Relaxed structures from a DFT study of HCl adsorbed on Co/Si-terminated CoSi(100) precovered with 16.2 Si per nm²

They can include metastable forms and reference structures, such as a clean host or a free molecule. Learned potentials proposed many of the starting structures, and made any amorphous part.

A slab (ClCo48HSi67), relaxed in rev-vdW-DF2 with the first 48 atoms held:
117
Lattice="12.4992 0 0 -3.1248 9.3744 0 0 0 27.5" pbc="T T F"
Co 0 2.219 6
Co 6.25 2.219 6
Co 3.125 5.344 6
Co 9.374 5.344 6
Co 0 8.469 6
Co 6.25 8.469 6
Si 0.983 0 6.055
Si 7.232 0 6.055
Si 4.107 3.125 6.055
Si 10.357 3.125 6.055
Si 0.983 6.25 6.055
Si 7.232 6.25 6.055
Si 4.687 0.58 6.874
Si 10.937 0.58 6.874
Co 2.468 1.562 6.929
Co 8.718 1.562 6.929
Si 1.562 3.704 6.874
Si 7.812 3.704 6.874
Co -0.657 4.687 6.929
Co 5.593 4.687 6.929
Si -1.562 6.829 6.874
Si 4.687 6.829 6.874
Co 2.468 7.812 6.929
Co 8.718 7.812 6.929
Co 4.687 2.468 8.21
Co 10.937 2.468 8.21
Co 1.562 5.593 8.21
Co 7.812 5.593 8.21
Co -1.562 8.718 8.21
Co 4.687 8.718 8.21
Si 0.58 1.562 8.264
Si 6.829 1.562 8.264
Si 3.704 4.687 8.264
Si 9.954 4.687 8.264
Si 0.58 7.812 8.264
Si 6.829 7.812 8.264
Co 5.344 0 9.138
Co 11.594 0 9.138
Si 3.125 0.983 9.084
Si 9.374 0.983 9.084
Co 2.219 3.125 9.138
Co 8.469 3.125 9.138
Si 0 4.107 9.084
Si 6.25 4.107 9.084
Co -0.906 6.25 9.138
Co 5.344 6.25 9.138
Si 3.125 7.232 9.084
Si 9.374 7.232 9.084
Co 0.012 2.226 10.438
Co 6.246 2.206 10.434
Co 3.123 5.326 10.424
Co 9.385 5.332 10.434
Co 0.004 8.46 10.44
Co 6.251 8.467 10.419
Si 0.996 0.005 10.483
Si 7.232 0.012 10.471
Si 4.109 3.113 10.48
Si 10.36 3.133 10.472
Si 0.98 6.244 10.489
Si 7.243 6.255 10.476
Si 4.691 0.56 11.313
Si 10.945 0.579 11.274
Si 1.577 3.708 11.312
Si 7.815 3.716 11.278
Co 5.611 4.679 11.32
Si -1.556 6.839 11.29
Si 4.704 6.813 11.275
Co 2.462 7.796 11.347
Co 8.735 7.825 11.333
Co 2.485 1.567 11.363
Co 8.722 1.58 11.36
Co -0.646 4.691 11.354
Co 7.831 5.604 12.64
Co 4.718 8.687 12.611
Si 0.624 1.586 12.71
Si 6.825 1.556 12.732
Co 4.676 2.431 12.675
Co 10.953 2.421 12.652
Si 3.745 4.669 12.686
Co 1.589 5.555 12.704
Si 6.843 7.844 12.713
Co -1.527 8.738 12.692
Si 9.951 4.612 12.759
Si 0.596 7.783 12.813
Si 3.153 7.119 13.417
Si 9.356 0.882 13.493
Si -0.032 4.039 13.51
Si 6.258 4.002 13.457
Co -0.944 6.168 13.513
Si 9.419 7.158 13.451
Si 3.153 0.893 13.564
Co 8.396 3.079 13.584
Co 5.364 6.184 13.558
Co 2.305 9.288 13.588
Co 8.477 9.358 13.564
Co 2.223 3.164 13.715
Si 11.269 2 14.893
Si 7.286 6.301 14.917
Si 4.343 8.856 14.907
Si 4.419 2.872 14.986
Si -2.039 9.271 14.957
Si 2.111 5.297 15.089
Si 8.807 4.517 15.336
Si 0.27 6.652 15.435
Si 1.075 2.19 15.49
Si 0.863 8.998 15.486
Si -2.021 6.22 15.63
Si 4.091 6.585 15.609
Si 8.003 8.409 15.704
Si 5.797 1.077 15.761
Si 5.622 4.847 15.848
Si 7.824 2.476 15.947
Si 9.501 0.811 15.976
Si 2.671 3.498 16.535
Si -2.491 8.109 17.002
H 0.122 0.514 18.424
Cl -0.475 1.647 18.781

A slab (ClCo48HSi67), relaxed in rev-vdW-DF2 with the first 48 atoms held:
117
Lattice="12.4992 0 0 -3.1248 9.3744 0 0 0 27.5" pbc="T T F"
Co 0 2.219 6
Co 6.25 2.219 6
Co 3.125 5.344 6
Co 9.374 5.344 6
Co 0 8.469 6
Co 6.25 8.469 6
Si 0.983 0 6.055
Si 7.232 0 6.055
Si 4.107 3.125 6.055
Si 10.357 3.125 6.055
Si 0.983 6.25 6.055
Si 7.232 6.25 6.055
Si 4.687 0.58 6.874
Si 10.937 0.58 6.874
Co 2.468 1.562 6.929
Co 8.718 1.562 6.929
Si 1.562 3.704 6.874
Si 7.812 3.704 6.874
Co -0.657 4.687 6.929
Co 5.593 4.687 6.929
Si -1.562 6.829 6.874
Si 4.687 6.829 6.874
Co 2.468 7.812 6.929
Co 8.718 7.812 6.929
Co 4.687 2.468 8.21
Co 10.937 2.468 8.21
Co 1.562 5.593 8.21
Co 7.812 5.593 8.21
Co -1.562 8.718 8.21
Co 4.687 8.718 8.21
Si 0.58 1.562 8.264
Si 6.829 1.562 8.264
Si 3.704 4.687 8.264
Si 9.954 4.687 8.264
Si 0.58 7.812 8.264
Si 6.829 7.812 8.264
Co 5.344 0 9.138
Co 11.594 0 9.138
Si 3.125 0.983 9.084
Si 9.374 0.983 9.084
Co 2.219 3.125 9.138
Co 8.469 3.125 9.138
Si 0 4.107 9.084
Si 6.25 4.107 9.084
Co -0.906 6.25 9.138
Co 5.344 6.25 9.138
Si 3.125 7.232 9.084
Si 9.374 7.232 9.084
Co 0.017 2.223 10.441
Co 6.237 2.209 10.423
Co 3.124 5.323 10.432
Co 9.383 5.346 10.43
Co -0.001 8.46 10.44
Co 6.259 8.462 10.421
Si 0.99 0.007 10.499
Si 7.235 0.004 10.455
Si 4.104 3.116 10.485
Si 10.366 3.138 10.47
Si 0.98 6.234 10.489
Si 7.246 6.266 10.48
Si 4.694 0.564 11.292
Si 10.937 0.581 11.282
Co 8.714 1.572 11.315
Si 1.57 3.69 11.332
Si 7.813 3.721 11.265
Co 5.612 4.681 11.324
Si 4.716 6.806 11.279
Si -1.57 6.852 11.292
Co 2.473 7.793 11.334
Co 2.48 1.56 11.378
Co -0.641 4.686 11.352
Co 8.734 7.844 11.365
Co 10.964 2.421 12.612
Co 7.839 5.612 12.637
Co 4.718 8.684 12.597
Si 6.832 1.543 12.702
Co 4.703 2.429 12.683
Si 3.758 4.661 12.703
Co 1.592 5.547 12.702
Si 6.844 7.838 12.735
Co -1.531 8.736 12.74
Si 0.608 1.553 12.787
Si 9.955 4.643 12.752
Si 0.604 7.761 12.769
Si 3.154 7.105 13.407
Si 3.203 0.882 13.501
Si 9.317 0.945 13.455
Co 8.411 3.079 13.51
Si 6.28 4.001 13.451
Si -0.04 4.073 13.547
Co -0.948 6.196 13.471
Si 9.416 7.212 13.521
Co 2.278 9.275 13.541
Co 5.389 6.174 13.595
Co 11.448 0.05 13.669
Co 2.268 3.128 13.691
Si 11.476 2.246 14.938
Si 4.444 8.717 14.88
Si 4.606 2.805 15.03
Si 7.388 6.129 14.955
Si 2.194 5.06 15.099
Si -1.382 9.049 15.146
Si 8.95 4.365 15.348
Si 1.243 1.911 15.418
Si 0.381 6.397 15.37
Si 1.049 8.704 15.454
Si -1.901 6.056 15.624
Si 4.021 6.505 15.622
Si 5.903 0.924 15.725
Si 8.105 2.21 15.727
Si 8.24 8.178 15.7
Si 9.903 0.637 15.837
Si 5.625 4.862 15.896
Si 2.765 3.267 16.496
Si -2.337 7.924 17.04
H -0.48 7.682 18.477
Cl 0.743 7.363 18.887

A slab (ClCo48HSi67), relaxed in rev-vdW-DF2 with the first 48 atoms held:
117
Lattice="12.4992 0 0 -3.1248 9.3744 0 0 0 27.5" pbc="T T F"
Co 0 2.219 6
Co 6.25 2.219 6
Co 3.125 5.344 6
Co 9.374 5.344 6
Co 0 8.469 6
Co 6.25 8.469 6
Si 0.983 0 6.055
Si 7.232 0 6.055
Si 4.107 3.125 6.055
Si 10.357 3.125 6.055
Si 0.983 6.25 6.055
Si 7.232 6.25 6.055
Si 4.687 0.58 6.874
Si 10.937 0.58 6.874
Co 2.468 1.562 6.929
Co 8.718 1.562 6.929
Si 1.562 3.704 6.874
Si 7.812 3.704 6.874
Co -0.657 4.687 6.929
Co 5.593 4.687 6.929
Si -1.562 6.829 6.874
Si 4.687 6.829 6.874
Co 2.468 7.812 6.929
Co 8.718 7.812 6.929
Co 4.687 2.468 8.21
Co 10.937 2.468 8.21
Co 1.562 5.593 8.21
Co 7.812 5.593 8.21
Co -1.562 8.718 8.21
Co 4.687 8.718 8.21
Si 0.58 1.562 8.264
Si 6.829 1.562 8.264
Si 3.704 4.687 8.264
Si 9.954 4.687 8.264
Si 0.58 7.812 8.264
Si 6.829 7.812 8.264
Co 5.344 0 9.138
Co 11.594 0 9.138
Si 3.125 0.983 9.084
Si 9.374 0.983 9.084
Co 2.219 3.125 9.138
Co 8.469 3.125 9.138
Si 0 4.107 9.084
Si 6.25 4.107 9.084
Co -0.906 6.25 9.138
Co 5.344 6.25 9.138
Si 3.125 7.232 9.084
Si 9.374 7.232 9.084
Co 0.011 2.225 10.438
Co 6.246 2.207 10.433
Co 3.122 5.327 10.425
Co 9.383 5.332 10.433
Co 0.005 8.46 10.439
Co 6.251 8.468 10.42
Si 0.996 0.005 10.482
Si 7.233 0.012 10.471
Si 4.109 3.115 10.479
Si 10.359 3.132 10.473
Si 0.98 6.243 10.488
Si 7.243 6.255 10.478
Si 4.691 0.561 11.311
Si 10.946 0.579 11.275
Si 1.577 3.708 11.312
Si 7.814 3.718 11.278
Co 5.61 4.681 11.321
Si -1.557 6.839 11.287
Si 4.704 6.815 11.276
Co 2.464 7.796 11.345
Co 8.734 7.825 11.335
Co 2.485 1.568 11.363
Co 8.723 1.58 11.36
Co -0.646 4.687 11.352
Co 7.83 5.607 12.644
Co 4.717 8.688 12.614
Si 0.625 1.585 12.711
Si 6.825 1.558 12.732
Co 4.676 2.434 12.672
Co 10.954 2.42 12.656
Si 3.744 4.67 12.688
Co 1.589 5.553 12.704
Si 6.843 7.845 12.717
Co -1.525 8.738 12.689
Si 9.949 4.611 12.757
Si 0.598 7.781 12.809
Si 3.151 7.118 13.416
Si 9.356 0.883 13.494
Si -0.033 4.037 13.51
Si 6.255 4.003 13.458
Co -0.941 6.165 13.5
Si 9.422 7.159 13.451
Si 3.157 0.893 13.558
Co 8.392 3.081 13.581
Co 5.361 6.186 13.561
Co 2.303 9.289 13.581
Co 8.483 9.356 13.571
Co 2.222 3.164 13.723
Si 11.271 1.988 14.896
Si 7.278 6.31 14.923
Si 4.329 8.857 14.911
Si 4.411 2.875 14.984
Si -2.025 9.263 14.954
Si 2.102 5.301 15.096
Si 8.803 4.525 15.324
Si 0.262 6.657 15.424
Si 1.081 2.179 15.491
Si 0.863 8.998 15.478
Si -2.035 6.236 15.609
Si 4.085 6.586 15.611
Si 7.998 8.422 15.712
Si 5.786 1.083 15.763
Si 5.617 4.847 15.847
Si 9.475 0.814 15.965
Si 7.808 2.491 15.951
Si 2.669 3.503 16.54
Si -2.495 8.118 17.005
H -0.641 7.901 18.434
Cl 0.56 7.566 18.9

A slab (ClCo48HSi67), relaxed in rev-vdW-DF2 with the first 48 atoms held:
117
Lattice="12.4992 0 0 -3.1248 9.3744 0 0 0 27.5" pbc="T T F"
Co 0 2.219 6
Co 6.25 2.219 6
Co 3.125 5.344 6
Co 9.374 5.344 6
Co 0 8.469 6
Co 6.25 8.469 6
Si 0.983 0 6.055
Si 7.232 0 6.055
Si 4.107 3.125 6.055
Si 10.357 3.125 6.055
Si 0.983 6.25 6.055
Si 7.232 6.25 6.055
Si 4.687 0.58 6.874
Si 10.937 0.58 6.874
Co 2.468 1.562 6.929
Co 8.718 1.562 6.929
Si 1.562 3.704 6.874
Si 7.812 3.704 6.874
Co -0.657 4.687 6.929
Co 5.593 4.687 6.929
Si -1.562 6.829 6.874
Si 4.687 6.829 6.874
Co 2.468 7.812 6.929
Co 8.718 7.812 6.929
Co 4.687 2.468 8.21
Co 10.937 2.468 8.21
Co 1.562 5.593 8.21
Co 7.812 5.593 8.21
Co -1.562 8.718 8.21
Co 4.687 8.718 8.21
Si 0.58 1.562 8.264
Si 6.829 1.562 8.264
Si 3.704 4.687 8.264
Si 9.954 4.687 8.264
Si 0.58 7.812 8.264
Si 6.829 7.812 8.264
Co 5.344 0 9.138
Co 11.594 0 9.138
Si 3.125 0.983 9.084
Si 9.374 0.983 9.084
Co 2.219 3.125 9.138
Co 8.469 3.125 9.138
Si 0 4.107 9.084
Si 6.25 4.107 9.084
Co -0.906 6.25 9.138
Co 5.344 6.25 9.138
Si 3.125 7.232 9.084
Si 9.374 7.232 9.084
Co 0.017 2.224 10.44
Co 6.236 2.208 10.424
Co 3.125 5.323 10.43
Co 9.385 5.347 10.431
Co -0.001 8.461 10.44
Co 6.258 8.463 10.421
Si 0.99 0.007 10.497
Si 7.234 0.004 10.456
Si 4.104 3.114 10.485
Si 10.367 3.14 10.471
Si 0.98 6.235 10.487
Si 7.247 6.266 10.479
Si 4.695 0.563 11.293
Si 10.936 0.583 11.281
Co 8.714 1.572 11.316
Si 1.569 3.69 11.329
Si 7.813 3.721 11.266
Co 5.614 4.68 11.324
Si 4.716 6.806 11.279
Si -1.568 6.851 11.296
Co 2.472 7.792 11.334
Co 2.48 1.56 11.377
Co -0.643 4.69 11.356
Co 8.734 7.844 11.363
Co 10.964 2.424 12.612
Co 7.84 5.611 12.634
Co 4.717 8.683 12.597
Si 6.832 1.541 12.704
Co 4.703 2.427 12.688
Si 3.759 4.66 12.699
Co 1.593 5.547 12.693
Si 6.844 7.838 12.732
Co -1.532 8.734 12.736
Si 0.606 1.553 12.783
Si 9.957 4.645 12.758
Si 0.603 7.76 12.773
Si 3.153 7.103 13.407
Si 3.198 0.883 13.5
Si 9.317 0.946 13.454
Co 8.411 3.08 13.513
Si 6.281 4 13.452
Co -0.949 6.2 13.492
Si 9.413 7.213 13.519
Co 2.276 9.271 13.543
Si -0.039 4.077 13.551
Co 5.392 6.172 13.593
Co 11.447 0.05 13.661
Co 2.265 3.128 13.678
Si 11.487 2.24 14.935
Si 4.446 8.713 14.881
Si 4.608 2.8 15.037
Si 7.394 6.131 14.951
Si 2.196 5.05 15.084
Si -1.382 9.037 15.135
Si 1.256 1.905 15.412
Si 8.95 4.364 15.355
Si 0.386 6.381 15.405
Si 1.046 8.692 15.455
Si 4.024 6.497 15.616
Si 5.9 0.913 15.727
Si 8.098 2.208 15.726
Si -1.888 6.042 15.655
Si 8.235 8.184 15.694
Si 9.904 0.644 15.836
Si 5.632 4.858 15.897
Si 2.767 3.261 16.501
Si -2.347 7.925 17.035
H -0.95 9.142 18.431
Cl 3.098 0.544 19.003

A slab (ClCo48HSi67), relaxed in rev-vdW-DF2 with the first 48 atoms held:
117
Lattice="12.4992 0 0 -3.1248 9.3744 0 0 0 27.5" pbc="T T F"
Co 0 2.219 6
Co 6.25 2.219 6
Co 3.125 5.344 6
Co 9.374 5.344 6
Co 0 8.469 6
Co 6.25 8.469 6
Si 0.983 0 6.055
Si 7.232 0 6.055
Si 4.107 3.125 6.055
Si 10.357 3.125 6.055
Si 0.983 6.25 6.055
Si 7.232 6.25 6.055
Si 4.687 0.58 6.874
Si 10.937 0.58 6.874
Co 2.468 1.562 6.929
Co 8.718 1.562 6.929
Si 1.562 3.704 6.874
Si 7.812 3.704 6.874
Co -0.657 4.687 6.929
Co 5.593 4.687 6.929
Si -1.562 6.829 6.874
Si 4.687 6.829 6.874
Co 2.468 7.812 6.929
Co 8.718 7.812 6.929
Co 4.687 2.468 8.21
Co 10.937 2.468 8.21
Co 1.562 5.593 8.21
Co 7.812 5.593 8.21
Co -1.562 8.718 8.21
Co 4.687 8.718 8.21
Si 0.58 1.562 8.264
Si 6.829 1.562 8.264
Si 3.704 4.687 8.264
Si 9.954 4.687 8.264
Si 0.58 7.812 8.264
Si 6.829 7.812 8.264
Co 5.344 0 9.138
Co 11.594 0 9.138
Si 3.125 0.983 9.084
Si 9.374 0.983 9.084
Co 2.219 3.125 9.138
Co 8.469 3.125 9.138
Si 0 4.107 9.084
Si 6.25 4.107 9.084
Co -0.906 6.25 9.138
Co 5.344 6.25 9.138
Si 3.125 7.232 9.084
Si 9.374 7.232 9.084
Co 0.011 2.226 10.438
Co 6.246 2.206 10.433
Co 3.122 5.325 10.424
Co 9.384 5.332 10.434
Co 0.004 8.459 10.439
Co 6.251 8.468 10.419
Si 0.996 0.004 10.483
Si 7.233 0.012 10.471
Si 4.109 3.114 10.48
Si 10.36 3.133 10.473
Si 0.979 6.243 10.489
Si 7.243 6.255 10.477
Si 4.691 0.56 11.311
Si 10.946 0.579 11.274
Si 1.576 3.707 11.312
Si 7.814 3.718 11.278
Co 5.61 4.68 11.32
Si -1.556 6.839 11.29
Si 4.703 6.814 11.275
Co 2.463 7.795 11.344
Co 8.734 7.825 11.335
Co 2.485 1.567 11.364
Co 8.722 1.581 11.359
Co -0.647 4.689 11.355
Co 7.83 5.606 12.643
Co 4.717 8.687 12.611
Si 0.624 1.585 12.712
Si 6.825 1.558 12.731
Co 4.675 2.433 12.672
Co 10.953 2.42 12.654
Si 3.743 4.668 12.688
Co 1.588 5.551 12.704
Si 6.843 7.844 12.715
Co -1.527 8.737 12.691
Si 9.95 4.611 12.761
Si 0.597 7.781 12.813
Si 3.15 7.118 13.415
Si 9.356 0.882 13.491
Si -0.034 4.038 13.513
Si 6.255 4.003 13.457
Co -0.942 6.167 13.511
Si 9.421 7.158 13.452
Si 3.157 0.889 13.56
Co 8.392 3.081 13.582
Co 5.36 6.185 13.558
Co 2.304 9.289 13.578
Co 8.48 9.356 13.567
Co 2.221 3.161 13.725
Si 11.267 1.989 14.894
Si 7.277 6.308 14.921
Si 4.329 8.855 14.907
Si 4.411 2.874 14.984
Si -2.029 9.262 14.958
Si 2.102 5.301 15.093
Si 8.803 4.524 15.326
Si 0.262 6.657 15.442
Si 1.076 2.179 15.494
Si 0.866 8.996 15.485
Si -2.029 6.228 15.625
Si 4.087 6.584 15.609
Si 7.984 8.425 15.704
Si 5.786 1.081 15.756
Si 5.619 4.845 15.848
Si 9.47 0.817 15.962
Si 7.801 2.493 15.952
Si 2.668 3.5 16.537
Si -2.521 8.111 17.003
H -0.816 8.517 18.467
Cl 0.372 8.663 19.064
